Relaxed structures from a DFT study of the aqueous equilibrium [Ni(H2O)6]²⁺ + C3H5NO2S²⁻ ⇌ [Ni(C3H5NO2S)(H2O)3] + 3 H2O; ligand, in any protonation state: L-cysteinate

They can include metastable forms and fragments. Learned potentials proposed many of the starting structures.

A dissolved species (3 C, 13 H, 1 N, 1 Ni, 6 O and 1 S atoms, triplet), relaxed in B3LYP-D4 in a continuum of water:
25
pbc="F F F"
Ni -0.123 0.389 0.82
N 0.976 -0.723 -0.567
C 0.237 -0.987 -1.82
C -1.209 -1.362 -1.483
S -2.049 -0.058 -0.494
C 0.32 0.198 -2.806
O 0.965 1.237 -2.464
O -0.234 0.037 -3.918
H 1.193 -1.615 -0.117
H 1.874 -0.282 -0.777
H 0.699 -1.838 -2.352
H -1.202 -2.311 -0.923
H -1.766 -1.534 -2.414
O 1.589 0.621 2.132
O -0.568 -1.403 1.966
O 0.514 2.198 -0.072
O -1.158 1.575 2.28
H -1.467 -1.558 1.622
H 2.211 1.276 1.776
H -2.041 1.239 2.5
H -0.228 2.816 -0.154
H 2.112 -0.191 2.235
H 0.719 1.902 -1.009
H -0.688 -1.221 2.912
H -0.679 1.595 3.125

A dissolved species (3 C, 11 H, 1 N, 1 Ni, 5 O and 1 S atoms, triplet), relaxed in B3LYP-D4 in a continuum of water:
22
pbc="F F F"
Ni 0.375 -0.63 0.327
N 0.422 1.079 -0.863
C -0.905 1.639 -0.547
C -1.98 0.73 -1.169
S -1.779 -1.031 -0.659
C -1.063 1.677 0.985
O -0.409 0.794 1.638
O -1.827 2.52 1.495
H 0.511 0.911 -1.868
H 1.165 1.731 -0.601
H -1.028 2.662 -0.939
H -1.902 0.812 -2.264
H -2.974 1.098 -0.878
O 2.38 -0.281 1.077
O 0.258 -2.198 1.779
O 1.269 -2.022 -1.041
H 2.013 -1.646 -1.54
H 2.435 0.581 1.52
H -0.663 -2.326 2.059
H 0.547 -2.116 -1.689
H 0.528 -3.057 1.417
H 2.626 -0.925 1.76

A dissolved species (3 C, 9 H, 1 N, 1 Ni, 4 O and 1 S atoms, triplet), relaxed in B3LYP-D4 in a continuum of water:
19
pbc="F F F"
Ni -0.632 -0.612 -0.567
N 0.527 -0.625 1.137
C 0.566 0.829 1.393
C 1.403 1.498 0.288
S 0.825 1.031 -1.403
C -0.883 1.354 1.361
O -1.183 2.367 2.015
O -1.691 0.704 0.607
H 0.106 -1.124 1.924
H 1.472 -0.997 1.016
H 1.006 1.066 2.374
H 2.451 1.187 0.419
H 1.359 2.589 0.414
O 0.2 -2.305 -1.528
O -2.226 -0.79 -1.883
H 1.078 -2.053 -1.862
H -2.74 0.025 -2.004
H -2.006 -1.097 -2.777
H 0.368 -3.047 -0.924

A dissolved species (3 C, 13 H, 1 N, 1 Ni, 6 O and 1 S atoms, triplet), relaxed in B3LYP-D4 in a continuum of water:
25
pbc="F F F"
Ni -0.073 0.365 0.777
N 0.986 -0.782 -0.611
C 0.24 -1.02 -1.865
C -1.218 -1.348 -1.53
S -2.014 -0.018 -0.538
C 0.362 0.162 -2.85
O -0.196 0.019 -3.964
O 1.038 1.181 -2.508
H 1.172 -1.681 -0.161
H 1.898 -0.371 -0.819
H 0.674 -1.885 -2.398
H -1.243 -2.298 -0.973
H -1.781 -1.498 -2.461
O 1.687 0.5 2.042
O -0.588 -1.413 1.918
O 0.629 2.148 -0.112
O -1.081 1.585 2.232
H -1.488 -1.527 1.559
H 1.563 0.156 2.941
H -1.969 1.267 2.462
H -0.089 2.795 -0.19
H 1.987 1.415 2.162
H 0.821 1.848 -1.051
H -0.715 -1.228 2.863
H -0.603 1.627 3.076

A dissolved species (3 C, 9 H, 1 N, 1 Ni, 4 O and 1 S atoms, singlet), relaxed in B3LYP-D4 in a continuum of water:
19
pbc="F F F"
Ni -0.09 0.306 1.139
N 0.927 -0.556 -0.225
C 0.183 -0.86 -1.474
C -1.132 -1.501 -1.069
S -1.91 -0.444 0.215
C 0.032 0.417 -2.337
O 0.748 1.408 -2.038
O -0.763 0.344 -3.309
H 1.287 -1.429 0.179
H 1.742 0.022 -0.455
H 0.779 -1.565 -2.081
H -0.951 -2.507 -0.664
H -1.812 -1.588 -1.927
O 1.586 1.002 1.963
O -1.056 1.129 2.615
H 2.178 1.51 1.383
H -1.302 2.058 2.456
H 1.429 1.568 2.738
H -1.876 0.685 2.891

A dissolved species (3 C, 9 H, 1 N, 1 Ni, 4 O and 1 S atoms, singlet), relaxed in B3LYP-D4 in a continuum of water:
19
pbc="F F F"
Ni 1.281 1.041 -0.19
N 0.208 -0.211 0.758
C -0.552 -1.04 -0.207
C -1.844 -1.623 0.354
S -3.091 -0.369 0.837
C -0.738 -0.221 -1.492
O 0.084 0.767 -1.621
O -1.581 -0.533 -2.337
H 0.742 -0.801 1.403
H -0.434 0.348 1.334
H 0.101 -1.882 -0.492
H -2.318 -2.239 -0.421
H -1.633 -2.271 1.215
O 2.484 1.352 1.16
O 2.232 2.372 -1.241
H 3.142 2.511 -0.926
H 2.305 0.815 1.945
H 2.298 2.171 -2.19
H -2.686 -0.187 2.111

A dissolved species (3 C, 9 H, 1 N, 1 Ni, 4 O and 1 S atoms, singlet), relaxed in B3LYP-D4 in a continuum of water:
19
pbc="F F F"
Ni -0.747 0.029 0.946
N -0.421 0.974 -0.672
C 0.933 0.632 -1.161
C 1.912 1.093 -0.085
S 1.264 0.622 1.578
C 1.002 -0.876 -1.514
O -0.092 -1.514 -1.593
O 2.137 -1.347 -1.752
H -1.126 0.758 -1.382
H -0.485 1.983 -0.5
H 1.135 1.17 -2.105
H 2.022 2.186 -0.135
H 2.899 0.638 -0.234
O -2.214 -0.938 0
O -1.144 -0.888 2.612
H -2.592 -1.69 0.486
H -1.623 -1.323 -0.703
H -2.097 -0.986 2.786
H -0.765 -0.521 3.429

A dissolved species (3 C, 9 H, 1 N, 1 Ni, 4 O and 1 S atoms, singlet), relaxed in B3LYP-D4 in a continuum of water:
19
pbc="F F F"
Ni -0.335 -0.945 -0.692
N 1.128 0.261 -0.543
C 0.707 1.409 0.291
C -0.449 2.082 -0.442
S -1.59 0.795 -1.114
C 0.388 0.926 1.729
O -0.168 1.751 2.489
O 0.757 -0.243 2.055
H 1.953 -0.194 -0.141
H 1.406 0.589 -1.474
H 1.546 2.12 0.396
H -0.055 2.682 -1.275
H -1.004 2.748 0.231
O -1.788 -2.225 -0.873
O 0.771 -2.298 0.274
H -1.727 -2.778 -1.671
H 0.259 -3.078 0.546
H -2.69 -1.861 -0.874
H 0.891 -1.742 1.09

A dissolved species with 12 outer waters (3 C, 35 H, 1 N, 1 Ni, 17 O and 1 S atoms, triplet), relaxed in B3LYP-D4 in a continuum of water:
58
pbc="F F F"
Ni -0.067 -0.348 -0.466
N 0.13 1.305 -1.708
C -1.062 2.091 -1.359
C -2.315 1.355 -1.862
S -2.393 -0.363 -1.204
C -1.137 2.225 0.166
O -0.552 1.3 0.836
O -1.777 3.168 0.669
H 0.14 1.089 -2.711
H 0.984 1.834 -1.503
H -1.041 3.103 -1.798
H -2.285 1.328 -2.961
H -3.214 1.911 -1.562
O 2.018 -0.265 0.147
O -0.362 -1.908 0.904
O 0.683 -1.798 -1.891
H 1.485 -1.377 -2.284
H 2.164 0.515 0.736
H -1.005 -1.775 1.644
H 0.046 -1.914 -2.635
H 0.474 -2.223 1.308
H 2.253 -1.067 0.669
O 0.208 0.448 -4.693
H -0.327 -0.346 -4.473
H 1.124 0.13 -4.698
O 1.848 1.079 4.22
H 0.889 0.892 4.057
H 2.264 0.209 4.312
O 2.04 2.014 1.63
H 2.124 1.738 2.575
H 1.078 1.954 1.452
O 2.828 2.834 -0.975
H 3.29 2.067 -1.347
H 2.695 2.603 -0.034
O -2.154 -1.532 2.918
H -2.917 -1.065 2.477
H -2.525 -2.303 3.373
O -3.969 -0.054 1.593
H -3.51 -0.073 0.717
H -3.743 0.82 1.992
O -3.168 2.302 2.884
H -2.453 1.847 3.373
H -2.682 2.711 2.128
O 2.97 -0.369 -2.41
H 3.791 -0.876 -2.492
H 2.835 -0.246 -1.441
O 1.924 -4.067 -0.905
H 1.402 -3.328 -1.299
H 1.3 -4.804 -0.826
O 2.245 -2.675 1.397
H 2.247 -3.316 0.64
H 2.816 -3.043 2.087
O -0.785 0.81 3.529
H -1.199 -0.079 3.524
H -0.694 1.024 2.568
O -1.296 -1.71 -3.77
H -1.862 -1.357 -3.029
H -1.801 -2.422 -4.192

A dissolved species with 12 outer waters (3 C, 37 H, 1 N, 1 Ni, 18 O and 1 S atoms, triplet), relaxed in B3LYP-D4 in a continuum of water:
61
pbc="F F F"
Ni 0.23 0.052 0.083
N 1.025 -1.041 -1.529
C 0.108 -1.193 -2.675
C -1.299 -1.513 -2.16
S -1.908 -0.226 -1
C 0.118 0.035 -3.604
O 0.902 1 -3.353
O -0.656 -0.005 -4.593
H 1.226 -1.968 -1.15
H 1.923 -0.666 -1.839
H 0.435 -2.036 -3.311
H -1.271 -2.484 -1.643
H -1.99 -1.605 -3.007
O 2.188 0.129 1.071
O 0.068 -1.798 1.173
O 0.766 1.893 -0.845
O -0.561 1.244 1.637
H -0.803 -2.241 1.036
H 2.817 0.674 0.537
H -1.497 1.054 1.871
H 0.078 2.603 -0.768
H 2.561 -0.785 1.123
H 0.815 1.658 -1.807
H 0.124 -1.675 2.154
H -0.033 1.203 2.464
O -1.628 2.471 -5.092
H -1.23 1.564 -5.018
H -2.323 2.389 -5.763
O 3.503 1.928 -0.509
H 3.702 1.553 -1.398
H 2.559 2.189 -0.598
O 3.654 0.865 -3.091
H 2.684 0.916 -3.259
H 4.058 1.428 -3.768
O -1.124 3.84 -0.775
H -1.602 3.857 0.068
H -1.753 3.421 -1.42
O -2.702 2.49 -2.519
H -2.459 1.597 -2.169
H -2.339 2.513 -3.437
O 2.746 -2.557 1.24
H 1.786 -2.569 1.044
H 2.77 -2.767 2.202
O -2.646 -1.538 3.572
H -2.944 -0.69 3.167
H -3.297 -1.745 4.26
O -2.533 -2.696 0.968
H -2.638 -1.894 0.404
H -2.709 -2.384 1.882
O 0.102 -1.519 3.891
H -0.88 -1.473 3.947
H 0.446 -0.604 3.969
O 1.374 0.896 3.55
H 1.881 0.687 2.728
H 1.867 1.582 4.023
O -3.23 0.667 2.038
H -3.515 0.32 1.175
H -3.851 1.382 2.247
O 2.382 -3.117 3.955
H 2.982 -2.696 4.589
H 1.541 -2.612 4.03
